Relaxed point defects in Cs2Zn3Sn2S8 (C2)

Each is one defect in a periodic cell, named by the atoms that it adds and removes. Nearby atoms may have rearranged, and its site needn't be the most stable one. Unless it was free, the lattice is the bulk crystal's, which may come from another functional.

One interstitial Sn atom (Cs8S32Sn9Zn12, charge +3, atomic moments summing to 0.7 μB), loosely relaxed in r2SCAN:
61
Lattice="10.9099 0 0.0039 5.4493 0 10.9123 2.7247 -12.7213 5.4562" pbc="T T T"
S 9.666 -1.431 1.155
S 3.956 -1.221 1.334
Sn 5.283 -2.759 2.607
Sn 8.169 -0.019 2.697
Sn 11.048 -2.758 2.784
S 4.052 -8.66 4.039
S 9.516 -8.615 4.006
S 9.493 -4.066 4.043
Cs 6.797 -6.357 4.071
Cs 12.269 -6.39 4.063
S 4.007 -4.117 4.077
S 12.377 -1.221 4.055
S 6.668 -1.431 4.234
Sn 10.973 -9.989 5.28
Sn 5.46 -10.059 5.394
Zn 13.621 -2.689 5.463
Zn 8.263 -2.795 5.57
Zn 11.011 -0.118 5.563
S 9.35 -11.319 6.671
S 4.129 -11.494 6.846
S 12.245 -8.681 6.824
S 6.788 -8.621 6.8
Cs 4.065 -6.36 6.778
Cs 9.521 -6.39 6.788
S 6.812 -4.126 6.8
S 12.264 -4.102 6.765
S 3.957 -1.262 6.849
S 9.459 -1.255 6.828
Zn 13.778 -9.953 8.04
Sn 5.437 -2.671 8.148
Sn 10.891 -2.707 8.153
Zn 8.003 -9.957 8.264
S 6.914 -1.259 9.446
S 6.739 -11.497 9.452
S 9.537 -8.682 9.478
S 14.995 -8.618 9.503
Cs 6.808 -6.361 9.52
Cs 12.259 -6.39 9.514
S 9.516 -4.1 9.539
S 14.972 -4.124 9.501
S 12.329 -1.258 9.475
S 12.432 -11.318 9.633
Zn 13.52 -2.799 10.737
Zn 10.777 -0.122 10.741
Zn 8.156 -2.684 10.838
Sn 16.324 -10.056 10.907
Zn 8.019 -12.625 10.997
Sn 10.809 -9.99 11.021
Cs 9.513 -6.389 12.24
Cs 14.984 -6.357 12.231
S 6.864 -4.115 12.222
S 9.544 -11.532 12.349
S 6.824 -8.662 12.262
S 12.267 -8.617 12.298
S 12.286 -4.068 12.262
S 15.026 -11.479 12.368
Zn 8.165 -10.054 13.606
Zn 13.619 -10.059 13.607
S 12.212 -11.48 14.848
S 17.688 -11.53 14.863
Zn 8.302 -12.624 16.21

One interstitial Sn atom (Cs8S32Sn9Zn12, charge +1, atomic moments summing to 0.7 μB), relaxed in r2SCAN:
61
Lattice="10.9099 0 0.0039 5.4493 0 10.9123 2.7247 -12.7213 5.4562" pbc="T T T"
S 9.943 -1.516 0.958
S 4.009 -1.232 1.367
Sn 7.978 -0.412 2.432
Sn 11.115 -2.741 2.719
Sn 5.344 -2.7 2.753
S 4.036 -8.595 4.044
S 9.531 -8.591 3.986
S 9.52 -4.001 4.011
Cs 12.253 -6.373 4.069
Cs 6.821 -6.334 4.08
S 4.006 -4.155 4.101
S 12.462 -1.277 4.053
S 6.557 -1.443 4.523
Sn 10.939 -9.964 5.334
Sn 5.475 -10.005 5.361
Zn 10.956 -0.101 5.376
Zn 13.634 -2.737 5.504
Zn 8.252 -2.778 5.59
S 9.312 -11.175 6.721
S 4.185 -11.482 6.774
S 12.269 -8.656 6.829
S 6.752 -8.561 6.8
Cs 4.047 -6.383 6.79
Cs 9.527 -6.393 6.79
S 6.849 -4.18 6.841
S 12.249 -4.123 6.804
S 9.514 -1.245 6.803
S 3.877 -1.308 6.962
Zn 13.689 -10.099 8.027
Sn 5.458 -2.703 8.156
Sn 10.922 -2.666 8.179
Zn 8.011 -9.862 8.3
S 12.345 -11.655 9.253
S 7.016 -1.304 9.374
S 6.761 -11.456 9.496
S 14.916 -8.686 9.466
S 9.444 -8.532 9.507
Cs 6.779 -6.37 9.543
Cs 12.246 -6.423 9.542
S 14.962 -4.171 9.476
S 9.564 -4.1 9.545
S 12.334 -1.236 9.554
Zn 13.608 -2.777 10.778
Zn 10.808 -0.008 10.817
Sn 10.843 -10.068 10.939
Sn 16.281 -10.047 10.9
Zn 8.207 -2.701 10.863
Zn 7.936 -12.589 11.154
Cs 9.558 -6.403 12.25
Cs 14.969 -6.336 12.223
S 6.956 -4.18 12.239
S 14.931 -11.479 12.288
S 6.736 -8.608 12.268
S 12.276 -8.541 12.334
S 12.313 -4.007 12.321
S 9.424 -11.485 12.481
Zn 8.11 -9.977 13.613
Zn 13.596 -9.996 13.569
S 12.23 -11.445 14.842
S 17.679 -11.471 14.892
Zn 8.406 -12.6 16.098

S in place of one Cs atom (Cs7S33Sn8Zn12, charge +1), loosely relaxed in r2SCAN:
60
Lattice="10.9099 0 0.0039 5.4493 0 10.9123 2.7247 -12.7213 5.4562" pbc="T T T"
S 4.003 -1.169 1.375
S 9.417 -1.213 1.371
Sn 5.453 -2.597 2.701
Sn 10.888 -2.58 2.739
S 4.049 -8.633 3.961
S 6.916 -1.2 4.037
S 9.392 -8.566 4.132
S 4.086 -3.987 4.091
S 9.529 -4.028 4.106
S 12.33 -1.158 4.067
Cs 6.63 -6.279 4.268
Cs 12.461 -6.257 4.263
Sn 5.232 -10.234 5.227
Sn 10.838 -10.03 5.386
Zn 2.731 -2.607 5.424
Zn 10.863 -0.004 5.425
Zn 8.176 -2.624 5.45
Zn 5.508 -0.073 5.469
S 4.011 -11.577 6.789
S 9.479 -11.428 6.831
S 12.23 -8.652 6.766
Cs 9.543 -6.251 6.818
S 6.855 -4.033 6.804
S 12.313 -3.976 6.813
S 4.006 -1.196 6.824
S 9.446 -1.177 6.832
S 6.577 -8.838 6.897
S 5.016 -7.879 7.841
Zn 13.371 -10.26 7.932
Sn 5.403 -2.666 8.136
Sn 10.931 -2.556 8.159
Zn 8.368 -10.175 8.41
Cs 12.468 -6.295 9.34
S 14.945 -8.917 9.351
S 6.823 -11.523 9.479
S 12.167 -11.493 9.475
S 9.537 -8.57 9.533
S 6.84 -1.246 9.494
S 12.36 -1.168 9.53
S 14.971 -4.05 9.566
S 9.582 -3.976 9.567
Cs 6.915 -6.019 9.677
Zn 16.238 -0.08 10.804
Sn 10.903 -10.017 10.918
Zn 13.611 -2.656 10.892
Zn 8.174 -2.6 10.913
Zn 10.867 -0.018 10.876
Sn 5.593 -10.156 11.013
S 12.356 -8.561 12.169
S 9.527 -11.425 12.318
S 14.939 -11.406 12.307
S 6.782 -8.565 12.296
Cs 9.621 -6.277 12.252
Cs 14.99 -6.252 12.348
S 6.862 -3.991 12.332
S 12.287 -4.047 12.27
Zn 8.125 -10.035 13.597
Zn 13.59 -9.946 13.612
S 12.266 -11.467 14.849
S 17.632 -11.441 14.864

S in place of one Cs atom (Cs7S33Sn8Zn12, charge -1), relaxed in r2SCAN:
60
Lattice="10.9099 0 0.0039 5.4493 0 10.9123 2.7247 -12.7213 5.4562" pbc="T T T"
S 3.996 -1.239 1.356
S 9.507 -1.212 1.396
Sn 5.449 -2.622 2.714
Sn 10.929 -2.647 2.732
S 4.118 -8.633 4.044
S 9.533 -8.612 4.006
S 9.538 -4.065 4.104
S 4.085 -4.037 4.087
S 6.903 -1.226 4.058
S 12.355 -1.227 4.077
Cs 6.65 -6.323 4.299
Cs 12.487 -6.349 4.293
Sn 10.825 -10.113 5.376
Zn 2.754 -2.653 5.451
Zn 8.194 -2.638 5.452
Zn 5.495 -0.016 5.468
Sn 5.447 -9.956 5.554
S 9.589 -11.587 6.842
S 7.061 -8.723 6.846
S 12.158 -8.716 6.762
Cs 9.556 -6.345 6.798
S 6.864 -4.017 6.816
S 12.309 -4.015 6.819
S 4.027 -1.217 6.82
S 9.477 -1.196 6.825
S 4.086 -11.455 6.896
S 4.161 -7.589 7.857
Zn 13.423 -10.171 8.04
Zn 8.329 -10.132 8.171
Sn 5.43 -2.65 8.177
Sn 10.902 -2.615 8.167
Cs 12.37 -6.258 9.418
S 6.881 -11.502 9.456
S 12.184 -11.528 9.493
S 14.723 -8.699 9.53
S 9.569 -8.638 9.515
Cs 6.73 -6.318 9.454
S 9.511 -4.051 9.527
S 6.885 -1.239 9.524
S 12.312 -1.208 9.532
S 14.961 -4.002 9.596
Zn 13.642 -12.715 10.89
Sn 5.561 -10.064 10.867
Sn 10.909 -10.045 10.923
Zn 8.157 -2.671 10.902
Zn 13.63 -2.609 10.925
Cs 9.561 -6.332 12.198
S 9.567 -11.467 12.347
S 14.979 -11.379 12.265
S 6.86 -8.616 12.289
S 12.28 -8.589 12.264
Cs 14.986 -6.326 12.329
S 6.847 -4.089 12.286
S 12.301 -4.046 12.281
Zn 13.585 -10.002 13.641
Zn 8.21 -10.046 13.653
S 17.725 -11.484 14.898
S 12.218 -11.398 14.965
Zn 8.188 -12.713 16.342
Zn 13.567 -12.709 16.332

S in place of one Cs atom (Cs7S33Sn8Zn12, charge -3), relaxed in r2SCAN:
60
Lattice="10.9099 0 0.0039 5.4493 0 10.9123 2.7247 -12.7213 5.4562" pbc="T T T"
S 3.956 -1.273 1.39
S 9.536 -1.233 1.394
Sn 5.445 -2.632 2.724
Sn 10.94 -2.655 2.761
S 4.219 -8.644 3.743
S 9.53 -8.659 4.005
S 9.532 -4.088 4.104
S 4.089 -4.044 4.107
S 6.884 -1.242 4.086
S 12.336 -1.236 4.132
Cs 6.656 -6.347 4.319
Cs 12.595 -6.483 4.358
Zn 2.761 -12.655 5.445
Sn 10.768 -10.172 5.398
Zn 8.005 -12.619 5.47
Zn 2.76 -2.658 5.475
Zn 8.179 -2.664 5.457
Sn 5.28 -9.605 5.711
S 12.054 -8.772 6.797
Cs 9.601 -6.341 6.785
S 6.864 -4.038 6.833
S 12.303 -4.011 6.846
S 4.046 -1.239 6.846
S 9.444 -1.242 6.843
S 9.567 -11.643 6.897
S 4.067 -11.379 6.889
S 7.247 -8.721 6.862
S 4.164 -7.444 6.85
Zn 13.521 -10.028 8.125
Sn 5.435 -2.668 8.199
Sn 10.89 -2.621 8.201
Zn 8.255 -10.195 8.297
S 15.049 -8.374 8.809
Cs 12.457 -6.364 9.331
Cs 6.683 -6.425 9.351
S 9.505 -4.092 9.537
S 12.319 -11.453 9.554
S 6.79 -11.429 9.601
S 9.606 -8.666 9.554
S 14.958 -4.036 9.611
S 6.881 -1.269 9.562
S 12.233 -1.241 9.648
Zn 8.176 -12.667 10.912
Zn 8.153 -2.715 10.925
Zn 13.678 -12.677 11.028
Sn 10.946 -10.048 10.972
Sn 16.113 -9.914 10.971
Zn 13.622 -2.637 10.957
S 12.415 -8.61 12.215
Cs 9.555 -6.351 12.164
S 6.887 -8.591 12.344
Cs 15.061 -6.408 12.327
S 6.84 -4.119 12.314
S 12.304 -4.082 12.307
S 9.602 -11.513 12.351
S 14.978 -11.597 12.562
Zn 8.171 -10.044 13.569
Zn 13.547 -10.131 13.703
S 17.727 -11.488 14.916
S 12.091 -11.27 15.131

S in place of one Cs atom (Cs7S33Sn8Zn12, charge +2, atomic moments summing to 0.7 μB), loosely relaxed in r2SCAN:
60
Lattice="10.9099 0 0.0039 5.4493 0 10.9123 2.7247 -12.7213 5.4562" pbc="T T T"
S 3.997 -1.157 1.378
S 9.407 -1.208 1.373
Sn 5.457 -2.563 2.697
Sn 10.882 -2.55 2.743
S 4.054 -8.649 3.967
S 9.393 -8.575 4.135
S 4.064 -3.969 4.079
S 9.535 -4.024 4.114
S 6.918 -1.198 4.051
S 12.324 -1.14 4.067
Cs 6.618 -6.326 4.263
Cs 12.458 -6.309 4.266
Sn 5.241 -10.255 5.224
Sn 10.841 -10.043 5.385
Zn 2.716 -2.573 5.42
Zn 8.181 -2.614 5.456
Zn 5.504 -0.041 5.47
S 4.02 -11.589 6.794
S 9.493 -11.439 6.837
S 12.235 -8.666 6.765
Cs 9.524 -6.307 6.833
S 6.838 -4.023 6.793
S 12.305 -3.965 6.801
S 3.999 -1.183 6.819
S 9.443 -1.168 6.83
S 6.599 -8.866 6.883
S 5.039 -7.899 7.817
Zn 13.384 -10.266 7.931
Sn 5.404 -2.627 8.136
Sn 10.917 -2.535 8.162
Zn 8.366 -10.178 8.399
S 14.965 -8.915 9.342
Cs 12.467 -6.344 9.331
S 6.82 -11.526 9.474
S 12.173 -11.499 9.473
S 9.535 -8.578 9.534
S 6.841 -1.231 9.493
S 12.349 -1.157 9.524
S 9.576 -3.964 9.578
S 14.957 -4.025 9.56
Cs 6.93 -6.033 9.699
Zn 16.234 -0.063 10.811
Zn 13.595 -12.69 10.896
Sn 10.906 -10.026 10.916
Zn 8.169 -2.57 10.917
Zn 13.595 -2.623 10.888
Sn 5.598 -10.155 11.009
S 12.354 -8.568 12.172
Cs 9.623 -6.325 12.245
S 9.535 -11.429 12.328
S 14.958 -11.406 12.319
S 6.789 -8.565 12.296
S 6.875 -3.974 12.347
S 12.279 -4.034 12.262
Cs 14.987 -6.295 12.362
Zn 8.124 -10.04 13.6
Zn 13.595 -9.954 13.611
S 12.266 -11.483 14.834
S 17.631 -11.454 14.86
Zn 13.588 -12.712 16.336

S in place of one Cs atom (Cs7S33Sn8Zn12, charge -2, atomic moments summing to 0.7 μB), relaxed in r2SCAN:
60
Lattice="10.9099 0 0.0039 5.4493 0 10.9123 2.7247 -12.7213 5.4562" pbc="T T T"
S 3.97 -1.259 1.377
S 9.526 -1.222 1.395
Sn 10.939 -2.655 2.744
Sn 5.444 -2.626 2.724
S 4.186 -8.61 3.878
S 9.533 -8.64 3.991
S 9.538 -4.079 4.102
S 4.091 -4.046 4.102
S 6.899 -1.237 4.078
S 12.346 -1.235 4.108
Cs 12.546 -6.411 4.337
Cs 6.665 -6.337 4.307
Zn 2.752 -12.674 5.44
Zn 8.027 -12.646 5.437
Sn 10.776 -10.153 5.38
Zn 2.761 -2.658 5.465
Zn 8.192 -2.654 5.456
Sn 5.322 -9.707 5.724
S 12.074 -8.749 6.769
Cs 9.583 -6.333 6.792
S 6.864 -4.031 6.825
S 12.301 -4.008 6.834
S 4.039 -1.235 6.843
S 9.46 -1.219 6.837
S 9.579 -11.639 6.865
S 4.063 -11.422 6.917
S 7.228 -8.726 6.871
S 4.176 -7.557 7.138
Zn 13.43 -10.111 8.078
Sn 5.435 -2.667 8.195
Sn 10.886 -2.624 8.191
Zn 8.324 -10.187 8.259
S 14.878 -8.462 9.023
Cs 12.396 -6.298 9.348
Cs 6.651 -6.412 9.359
S 12.249 -11.495 9.533
S 9.605 -8.654 9.544
S 9.496 -4.082 9.537
S 6.88 -1.256 9.55
S 6.856 -11.472 9.552
S 14.949 -4.026 9.603
S 12.254 -1.22 9.596
Zn 8.213 -12.712 10.941
Sn 16.321 -9.992 10.945
Zn 8.15 -2.698 10.921
Zn 13.621 -2.616 10.945
Zn 13.667 -12.698 10.966
Sn 10.937 -10.045 10.962
S 12.393 -8.601 12.216
Cs 9.563 -6.338 12.178
S 6.906 -8.591 12.338
Cs 15.036 -6.371 12.322
S 6.841 -4.116 12.299
S 12.299 -4.061 12.293
S 9.596 -11.485 12.367
S 14.98 -11.508 12.445
Zn 8.202 -10.038 13.63
Zn 13.546 -10.085 13.7
S 17.729 -11.482 14.906
S 12.106 -11.288 15.096

S in place of one Zn atom (Cs8S33Sn8Zn11, charge +2), loosely relaxed in r2SCAN:
60
Lattice="10.9099 0 0.0039 5.4493 0 10.9123 2.7247 -12.7213 5.4562" pbc="T T T"
S 9.445 -1.216 1.286
S 4.187 -1.115 1.652
Sn 5.538 -2.706 2.827
Sn 10.838 -2.443 2.762
S 9.618 -4.075 4.004
S 4.093 -8.68 4.069
S 9.516 -8.64 4.08
Cs 6.81 -6.401 4.1
Cs 12.285 -6.437 4.092
S 4.002 -4.131 4.057
S 12.359 -1.202 4.102
S 6.956 -1.297 4.16
Zn 13.588 -2.729 5.422
Sn 5.451 -10.114 5.453
Sn 10.903 -10.059 5.455
Zn 8.229 -2.728 5.481
Zn 5.45 -0.025 5.457
Zn 8.216 -12.654 5.552
S 4.071 -11.542 6.844
S 6.805 -8.676 6.837
S 12.295 -8.64 6.824
Cs 4.091 -6.401 6.803
Cs 9.524 -6.442 6.819
S 6.906 -4.129 6.846
S 3.942 -1.297 6.751
S 9.445 -1.196 6.813
S 9.612 -11.457 6.944
S 12.186 -4.07 6.91
Sn 5.361 -2.715 8.072
Sn 10.97 -2.432 8.147
Zn 8.178 -10.053 8.19
Zn 13.638 -10.081 8.154
S 6.714 -1.125 9.263
S 6.818 -11.493 9.48
S 12.249 -11.494 9.456
S 14.991 -8.693 9.512
S 9.541 -8.644 9.527
Cs 6.8 -6.482 9.53
Cs 12.29 -6.455 9.551
S 15.013 -4.123 9.578
S 12.361 -1.214 9.628
S 9.273 -3.798 9.784
Zn 13.631 -12.638 10.914
Sn 5.453 -10.1 10.915
Sn 10.896 -10.099 10.905
Zn 13.634 -2.744 10.908
S 8.151 -2.492 10.913
S 7.039 -3.817 12.056
S 12.248 -4.116 12.237
S 9.531 -11.492 12.344
S 12.266 -8.69 12.31
S 6.805 -8.642 12.293
Cs 9.547 -6.476 12.286
Cs 14.967 -6.453 12.273
S 15.014 -11.494 12.372
Zn 8.167 -10.052 13.627
Zn 13.619 -10.081 13.664
S 17.641 -11.456 14.876
S 12.275 -11.541 14.968
Zn 19.031 -12.654 16.271

S in place of one Zn atom (Cs8S33Sn8Zn11, charge +1, atomic moments summing to 0.7 μB), loosely relaxed in r2SCAN:
60
Lattice="10.9099 0 0.0039 5.4493 0 10.9123 2.7247 -12.7213 5.4562" pbc="T T T"
S 9.511 -1.331 1.39
S 4.089 -1.09 1.555
Sn 10.878 -2.782 2.798
Sn 5.506 -2.617 2.758
S 4.087 -8.657 4.077
S 9.543 -8.678 4.082
Cs 6.8 -6.377 4.078
S 4.105 -4.068 4.095
S 12.305 -1.276 4.054
S 6.941 -1.242 4.134
Cs 12.263 -6.427 4.175
S 9.427 -4.113 4.19
Zn 2.728 -2.673 5.377
Zn 8.188 -12.674 5.54
Sn 5.473 -10.069 5.456
Sn 10.924 -10.083 5.463
Zn 8.173 -2.674 5.511
Zn 13.558 -12.612 5.657
Cs 4.088 -6.407 6.813
Cs 9.519 -6.427 6.813
S 6.824 -4.135 6.814
S 12.315 -4.055 6.838
S 3.977 -1.228 6.79
S 9.488 -1.154 6.786
S 4.155 -11.484 6.933
S 9.605 -11.461 6.933
S 12.293 -8.654 6.854
S 6.822 -8.635 6.852
Sn 11.058 -2.432 8.047
Sn 5.346 -2.734 8.053
Zn 8.2 -10.031 8.186
Zn 13.659 -10.033 8.208
S 9.388 -3.852 9.312
S 6.986 -1.275 9.288
S 12.243 -11.45 9.441
S 6.823 -11.47 9.468
S 15.004 -8.63 9.548
S 9.528 -8.619 9.554
Cs 12.267 -6.389 9.557
Cs 6.79 -6.348 9.626
S 14.973 -4.079 9.555
S 12.371 -1.172 9.591
S 8.08 -2.66 10.376
Zn 13.642 -12.665 10.834
Zn 8.189 -12.717 10.892
Sn 5.464 -10.076 10.92
Sn 10.897 -10.075 10.915
Zn 13.632 -2.677 10.91
S 12.224 -4.062 12.204
S 9.537 -11.485 12.345
S 14.995 -11.481 12.329
S 6.809 -8.657 12.327
S 12.249 -8.663 12.317
Cs 14.917 -6.422 12.333
Cs 9.484 -6.323 12.288
S 6.653 -4.362 12.487
Zn 8.188 -10.051 13.638
Zn 13.622 -10.071 13.646
S 12.266 -11.503 14.963
S 17.769 -11.515 14.97

S in place of one Sn atom (Cs8S33Sn7Zn12, charge +2), relaxed in r2SCAN:
60
Lattice="10.9099 0 0.0039 5.4493 0 10.9123 2.7247 -12.7213 5.4562" pbc="T T T"
S 4.047 -1.206 1.404
S 1.164 -3.73 1.608
S 9.67 -1.332 1.602
Sn 5.456 -2.666 2.729
S 10.904 -2.567 2.733
S 9.737 -3.733 3.861
S 12.151 -1.334 3.868
S 4.017 -4.111 4.021
S 4.088 -8.682 4.069
S 9.541 -8.674 4.052
Cs 6.823 -6.432 4.109
Cs 12.272 -6.423 4.085
S 6.86 -1.204 4.054
Zn 2.727 -2.767 5.427
Zn 2.809 -12.662 5.478
Zn 8.224 -12.706 5.467
Sn 5.485 -10.088 5.453
Sn 10.9 -10.085 5.463
Zn 8.068 -2.461 5.567
S 12.272 -8.642 6.83
Cs 4.084 -6.381 6.82
Cs 9.534 -6.409 6.822
S 6.868 -4.052 6.778
S 12.228 -4.085 6.775
S 3.959 -1.278 6.767
S 4.132 -11.465 6.922
S 9.597 -11.517 6.914
S 6.846 -8.665 6.85
S 9.513 -1.213 6.872
Sn 5.418 -2.649 8.138
Zn 8.184 -10.093 8.191
Zn 13.634 -10.027 8.185
Sn 10.938 -2.645 8.223
S 12.224 -11.463 9.44
S 6.757 -11.514 9.453
S 9.519 -8.657 9.523
S 14.996 -8.637 9.538
Cs 6.824 -6.408 9.542
S 6.842 -1.218 9.49
Cs 12.278 -6.385 9.552
S 15.041 -4.079 9.604
S 9.492 -4.048 9.591
S 12.401 -1.284 9.601
Zn 8.296 -2.453 10.793
Zn 8.133 -12.699 10.899
Zn 13.552 -12.668 10.876
Sn 5.451 -10.085 10.902
Sn 10.876 -10.09 10.914
Zn 13.623 -2.771 10.948
S 9.531 -11.515 12.342
S 15.008 -11.547 12.289
S 6.818 -8.679 12.313
S 12.272 -8.685 12.3
Cs 9.542 -6.432 12.257
Cs 14.991 -6.423 12.289
S 12.335 -4.118 12.348
Zn 13.644 -10.106 13.618
Zn 8.169 -10.104 13.66
S 12.28 -11.515 14.939
S 17.707 -11.543 14.991

S in place of one Sn atom (Cs8S33Sn7Zn12, charge +1, atomic moments summing to 0.7 μB), loosely relaxed in r2SCAN:
60
Lattice="10.9099 0 0.0039 5.4493 0 10.9123 2.7247 -12.7213 5.4562" pbc="T T T"
Zn 10.873 -0.01 0.019
S 9.431 -1.268 1.369
S 4.048 -1.211 1.407
Sn 5.455 -2.678 2.726
S 10.896 -2.599 2.719
S 9.712 -3.805 3.847
S 6.862 -1.214 4.05
S 4.091 -8.655 4.071
S 9.538 -8.638 4.071
Cs 6.821 -6.416 4.101
Cs 12.28 -6.396 4.102
S 4.037 -4.112 4.056
S 12.41 -1.245 4.098
Zn 10.963 -0.008 5.446
Sn 5.444 -10.106 5.457
Sn 10.915 -10.071 5.454
Zn 13.606 -2.715 5.467
Zn 8.144 -2.51 5.481
Zn 5.424 -0.001 5.464
S 6.817 -8.677 6.846
S 12.276 -8.638 6.842
Cs 4.079 -6.371 6.812
Cs 9.537 -6.421 6.834
S 6.912 -4.069 6.753
S 12.221 -4.12 6.815
S 4.015 -1.294 6.821
S 9.506 -1.22 6.841
S 4.08 -11.497 6.891
S 9.583 -11.491 6.889
Sn 5.482 -2.671 8.148
Zn 8.181 -10.084 8.19
Zn 13.628 -10.055 8.187
Sn 10.881 -2.669 8.211
S 6.779 -11.494 9.485
S 12.281 -11.502 9.485
S 9.546 -8.671 9.523
S 14.991 -8.645 9.527
Cs 6.823 -6.422 9.532
S 6.855 -1.22 9.52
Cs 12.278 -6.374 9.551
S 9.448 -4.06 9.613
S 15.047 -4.112 9.557
S 12.345 -1.298 9.551
Sn 10.913 -10.109 10.91
Sn 16.356 -10.072 10.92
Zn 13.654 -2.725 10.913
Zn 8.22 -2.498 10.882
Zn 10.94 0.001 10.909
S 9.536 -11.491 12.344
S 12.263 -8.653 12.293
S 6.818 -8.633 12.297
Cs 9.537 -6.415 12.264
Cs 14.985 -6.404 12.267
S 12.313 -4.123 12.308
S 15.017 -11.476 12.36
S 6.62 -3.802 12.503
Zn 8.175 -10.057 13.64
Zn 13.621 -10.056 13.641
S 12.272 -11.495 14.942
S 17.704 -11.485 14.935

Cs in place of one S atom (Cs9S31Sn8Zn12, charge +1), loosely relaxed in r2SCAN:
60
Lattice="10.9099 0 0.0039 5.4493 0 10.9123 2.7247 -12.7213 5.4562" pbc="T T T"
S 9.293 -1.341 1.209
S 4.064 -1.311 1.337
Sn 5.543 -2.673 2.691
Sn 10.763 -2.703 2.745
S 9.277 -4.321 4.001
S 4.063 -8.68 4.082
S 9.541 -8.623 4.082
Cs 6.721 -6.445 4.061
Cs 12.224 -6.282 4.065
S 4.019 -4.034 4.062
S 6.917 -1.259 4.073
Cs 2.184 -0.753 4.131
Zn 8.136 -2.845 5.334
Sn 5.413 -10.132 5.449
Sn 10.909 -10.09 5.423
Zn 5.6 -0.001 5.52
Zn 3.307 -3.109 6.027
S 12.251 -4.037 6.699
S 9.42 -1.375 6.734
S 6.78 -8.684 6.811
S 12.236 -8.656 6.841
Cs 4.063 -6.542 6.806
Cs 9.502 -6.348 6.759
S 6.766 -4.119 6.795
S 3.996 -11.513 6.878
S 9.556 -11.473 6.882
S 4.167 -1.227 6.947
Zn 8.274 -9.946 8.088
Zn 13.584 -10.043 8.172
Sn 10.883 -2.649 8.182
Sn 5.602 -2.676 8.314
S 14.918 -4.116 9.394
S 12.193 -11.456 9.509
S 14.966 -8.677 9.531
S 9.56 -8.529 9.489
Cs 6.795 -6.408 9.497
Cs 12.26 -6.345 9.515
S 9.497 -4.106 9.479
S 12.312 -1.226 9.455
S 7.056 -11.243 9.632
S 6.961 -1.221 9.617
Zn 13.576 -2.734 10.777
Sn 10.833 -9.968 10.907
Zn 16.245 -0.113 10.915
Zn 10.927 -0.002 10.899
Sn 16.387 -9.956 10.975
Zn 8.134 -2.795 10.953
Zn 13.179 -12.278 11.369
S 6.735 -4.22 12.106
Cs 14.953 -6.334 12.213
S 12.224 -4.134 12.176
S 12.28 -8.634 12.288
Cs 9.491 -6.331 12.263
S 15.026 -11.455 12.39
S 9.616 -11.429 12.396
S 6.815 -8.582 12.373
Zn 8.154 -10.052 13.666
Zn 13.612 -9.988 13.715
S 12.263 -11.495 14.931
S 17.7 -11.495 14.906

Cs in place of one S atom (Cs9S31Sn8Zn12, charge +3), loosely relaxed in r2SCAN:
60
Lattice="10.9099 0 0.0039 5.4493 0 10.9123 2.7247 -12.7213 5.4562" pbc="T T T"
S 4.118 -1.292 1.347
S 9.37 -1.046 1.301
Sn 10.042 -3.276 1.707
Sn 5.611 -2.594 2.714
Cs 12.441 -1.237 3.729
S 4.125 -4.045 4.004
S 9.66 -4.013 3.988
S 4.081 -8.607 4.079
S 9.529 -8.642 4.131
Cs 12.287 -6.352 4.092
Cs 6.854 -6.348 4.1
S 6.951 -1.187 4.1
Zn 8.166 -2.724 5.346
Zn 8.152 -12.61 5.443
Sn 5.448 -10.034 5.45
Sn 10.92 -10.075 5.477
Zn 3.377 -3.069 5.915
Cs 9.556 -6.357 6.808
S 6.81 -4.072 6.827
S 12.409 -4.051 6.809
S 9.463 -1.342 6.756
S 9.557 -11.491 6.9
S 4.063 -11.431 6.883
S 6.825 -8.651 6.854
S 12.249 -8.631 6.87
Cs 4.105 -6.51 6.853
S 4.129 -1.235 6.969
Zn 8.178 -10.058 8.16
Zn 13.598 -10.02 8.19
Sn 10.936 -2.633 8.161
Sn 5.64 -2.593 8.314
S 12.249 -1.005 9.332
S 6.83 -11.538 9.5
S 12.213 -11.444 9.516
S 15.012 -8.684 9.517
S 9.482 -8.604 9.503
Cs 6.821 -6.35 9.563
Cs 12.309 -6.369 9.566
S 9.614 -4.078 9.554
S 7.012 -1.152 9.613
S 15.014 -3.897 9.816
Zn 13.452 -2.292 10.688
Sn 5.5 -10.076 10.892
Sn 10.804 -10.002 10.908
Zn 8.236 -2.685 10.879
Zn 8.24 -12.699 10.963
Zn 13.216 -12.222 11.379
S 12.567 -3.929 12.206
S 6.864 -8.661 12.276
S 12.227 -8.659 12.319
Cs 14.978 -6.751 12.3
Cs 9.557 -6.364 12.272
S 6.859 -4.017 12.311
S 9.585 -11.468 12.381
S 15.048 -11.446 12.401
Zn 8.2 -10.033 13.66
Zn 13.605 -10.01 13.733
S 12.203 -11.465 14.922
S 17.705 -11.446 14.903
Zn 8.185 -12.637 16.318
